Relaxed structures: P-3m1 Co2AlSi2(01-11) on P-6m2 WC(10-10)

3 cells of Co2AlSi2(01-11) on 8 of WC(10-10), with [1-101] along [1-213]; the film is strained by −0.3% and −0.3% in the plane and +0.3% along its normal. The learned potential PET-MAD placed the film on the substrate, for up to three pairs of terminations. DFT then relaxed up to 6 Å on each side of the interface, with the rest of the substrate held and the rest of the film rigid, and the same atoms of each slab alone.

The interface (15 Al, 40 C, 30 Co, 30 Si and 40 W atoms), relaxed in r2SCAN+rVV10:
155
Lattice="5.6658 5.8098 0 -5.6658 5.8098 0 0 0 38.4" pbc="T T F"
W -0.002 2.905 6.966
W 2.83 2.905 6.966
W -2.835 5.809 6.966
W -0.002 5.809 6.966
W 2.83 5.809 6.966
W 5.663 5.809 6.966
W -0.002 8.714 6.966
W 2.83 8.714 6.966
C 1.413 1.452 7.693
C -1.42 4.357 7.693
C 1.413 4.357 7.693
C 4.246 4.357 7.693
C -1.42 7.262 7.693
C 1.413 7.262 7.693
C 4.246 7.262 7.693
C 1.413 10.167 7.693
W -0.001 1.452 9.398
W -2.834 4.357 9.398
W -0.002 4.357 9.398
W 2.831 4.357 9.398
W -2.834 7.262 9.398
W -0.001 7.262 9.398
W 2.831 7.262 9.398
W -0.001 10.167 9.398
C -1.421 2.905 10.254
C 1.411 2.905 10.254
C -4.254 5.81 10.254
C -1.421 5.81 10.254
C 1.411 5.81 10.254
C 4.244 5.81 10.254
C -1.422 8.715 10.254
C 1.411 8.715 10.254
W 0 0 11.928
W -2.833 2.905 11.928
W 0 2.905 11.928
W 2.833 2.905 11.928
W -2.833 5.81 11.928
W 0 5.81 11.928
W 2.833 5.81 11.928
W 0 8.715 11.928
C -1.416 1.453 12.766
C 1.416 1.452 12.766
C -4.249 4.357 12.766
C -1.416 4.357 12.766
C 1.416 4.357 12.766
C 4.249 4.357 12.766
C -1.416 7.262 12.766
C 1.416 7.262 12.766
W 0.001 1.448 14.436
W -2.833 4.357 14.449
W -0.001 4.355 14.437
W 2.834 4.358 14.445
W -2.833 7.263 14.449
W -0.001 7.264 14.437
W 2.834 7.261 14.445
W 0.001 10.171 14.436
C -1.421 2.909 15.286
C 1.422 2.909 15.279
C -4.248 5.809 15.274
C -1.421 5.809 15.293
C 1.416 5.81 15.277
C 4.255 5.809 15.272
C -1.421 8.71 15.286
C 1.422 8.71 15.279
W 0.007 2.915 16.934
W -5.664 5.809 16.947
W 0.016 5.81 16.921
W 0.007 8.704 16.934
W -2.84 2.915 16.968
W -2.838 5.809 16.991
W 2.823 5.809 16.957
W -2.84 8.704 16.968
C 1.422 1.46 17.64
C 4.238 4.356 17.644
C 4.238 7.262 17.644
C 1.422 10.158 17.641
C -1.369 4.365 17.774
C 1.385 4.37 17.784
C 1.385 7.249 17.783
C -1.369 7.253 17.773
Co -0.046 3.99 19.335
Si -1.425 5.806 19.275
Co -0.047 7.622 19.333
Si -1.201 1.825 19.437
Si -1.202 9.787 19.437
Al 1.487 5.806 19.522
Al 1.382 1.949 19.579
Al 1.382 9.662 19.578
Co -5.596 5.806 19.997
Co 2.464 3.831 20.508
Co 2.464 7.779 20.507
Co -3.167 5.806 20.555
Si -1.854 3.86 20.865
Si 3.757 5.806 20.945
Si -1.854 7.752 20.865
Si 0.551 3.906 21.753
Si 0.551 7.705 21.753
Si -5.046 5.806 22.08
Co 1.85 1.921 22.189
Co 1.86 5.805 22.193
Co 1.85 9.689 22.188
Al 3.103 3.863 22.732
Al -2.505 5.805 22.739
Al 3.103 7.748 22.732
Co -1.245 3.858 23.148
Co -1.245 7.755 23.148
Co 4.384 5.806 23.222
Si 0.089 1.962 23.584
Si 0.098 5.807 23.558
Si 0.089 9.651 23.584
Si -3.145 3.864 24.553
Si 2.521 5.801 24.553
Si -3.145 7.737 24.553
Co -1.802 1.934 24.953
Co -1.802 5.807 24.953
Co -1.802 9.681 24.953
Al -0.542 3.872 25.421
Al 5.124 5.809 25.421
Al -0.542 7.745 25.421
Co 0.717 1.937 25.89
Co 0.717 5.81 25.89
Co 0.717 9.683 25.89
Si 2.061 3.878 26.288
Si -3.605 5.814 26.288
Si 2.061 7.751 26.288
Si -1.155 1.938 27.277
Si -1.155 5.811 27.277
Si -1.155 9.684 27.277
Co 0.186 3.873 27.646
Co -5.479 5.81 27.646
Co 0.186 7.746 27.646
Al 1.464 1.937 28.124
Al 1.464 5.811 28.124
Al 1.464 9.684 28.124
Co 2.71 3.874 28.595
Co -2.955 5.811 28.595
Co 2.71 7.747 28.595
Si -1.62 3.874 29.01
Si 4.046 5.811 29.01
Si -1.62 7.747 29.01
Si 0.843 3.875 29.951
Si -4.823 5.811 29.951
Si 0.843 7.748 29.951
Co -3.505 3.874 30.363
Co 2.16 5.811 30.363
Co -3.505 7.747 30.363
Al 3.311 3.875 31.068
Al -2.355 5.812 31.068
Al 3.311 7.748 31.068
Co -0.972 3.876 31.207
Co 4.694 5.813 31.207
Co -0.972 7.749 31.207
Si 0.217 1.942 31.468
Si 0.217 5.816 31.468
Si 0.217 9.689 31.468

The strained slab of P-3m1 Co2AlSi2(01-11) alone (15 Al, 30 Co and 30 Si atoms), relaxed in r2SCAN+rVV10:
75
Lattice="5.6658 5.8098 0 -5.6658 5.8098 0 0 0 25.6" pbc="T T F"
Si -1.218 1.928 6.804
Si -1.218 5.801 6.804
Si -1.218 9.674 6.804
Al 1.394 1.928 7.043
Co -0.016 3.864 7.036
Al 1.394 5.801 7.043
Co 5.65 5.801 7.036
Co -0.016 7.738 7.036
Al 1.395 9.674 7.043
Co 2.473 3.864 7.84
Co -3.193 5.801 7.84
Co 2.473 7.738 7.84
Si -1.862 3.864 8.268
Si 3.804 5.801 8.268
Si -1.862 7.738 8.268
Si 0.59 3.865 9.231
Si -5.075 5.801 9.231
Si 0.59 7.738 9.231
Co -3.755 3.864 9.594
Co 1.911 5.8 9.594
Co -3.755 7.737 9.594
Al 3.17 3.864 10.083
Al -2.496 5.801 10.083
Al 3.17 7.737 10.083
Co -1.227 3.865 10.567
Co 4.439 5.802 10.567
Co -1.227 7.738 10.567
Si 0.119 1.929 10.943
Si 0.119 5.803 10.943
Si 0.119 9.676 10.943
Si -3.115 3.859 11.931
Si 2.551 5.796 11.931
Si -3.115 7.732 11.931
Co -1.772 1.929 12.331
Co -1.772 5.802 12.331
Co -1.772 9.676 12.331
Al -0.512 3.867 12.799
Al 5.154 5.804 12.799
Al -0.512 7.74 12.799
Co 0.747 1.932 13.267
Co 0.747 5.805 13.267
Co 0.747 9.678 13.267
Si 2.091 3.873 13.665
Si -3.575 5.809 13.665
Si 2.091 7.746 13.665
Si -1.125 1.933 14.655
Si -1.125 5.806 14.655
Si -1.125 9.68 14.655
Co 0.216 3.868 15.024
Co -5.45 5.805 15.024
Co 0.216 7.741 15.024
Al 1.494 1.932 15.502
Al 1.494 5.806 15.502
Al 1.494 9.679 15.502
Co 2.74 3.869 15.972
Co -2.925 5.806 15.972
Co 2.74 7.742 15.972
Si -1.59 3.869 16.388
Si 4.075 5.806 16.388
Si -1.59 7.742 16.388
Si 0.873 3.87 17.329
Si -4.793 5.806 17.329
Si 0.873 7.743 17.329
Co -3.475 3.869 17.741
Co 2.19 5.806 17.741
Co -3.475 7.742 17.741
Al 3.341 3.87 18.446
Al -2.325 5.807 18.446
Al 3.341 7.743 18.446
Co -0.942 3.871 18.584
Co 4.724 5.808 18.584
Co -0.942 7.744 18.584
Si 0.247 1.937 18.845
Si 0.247 5.811 18.845
Si 0.247 9.684 18.845
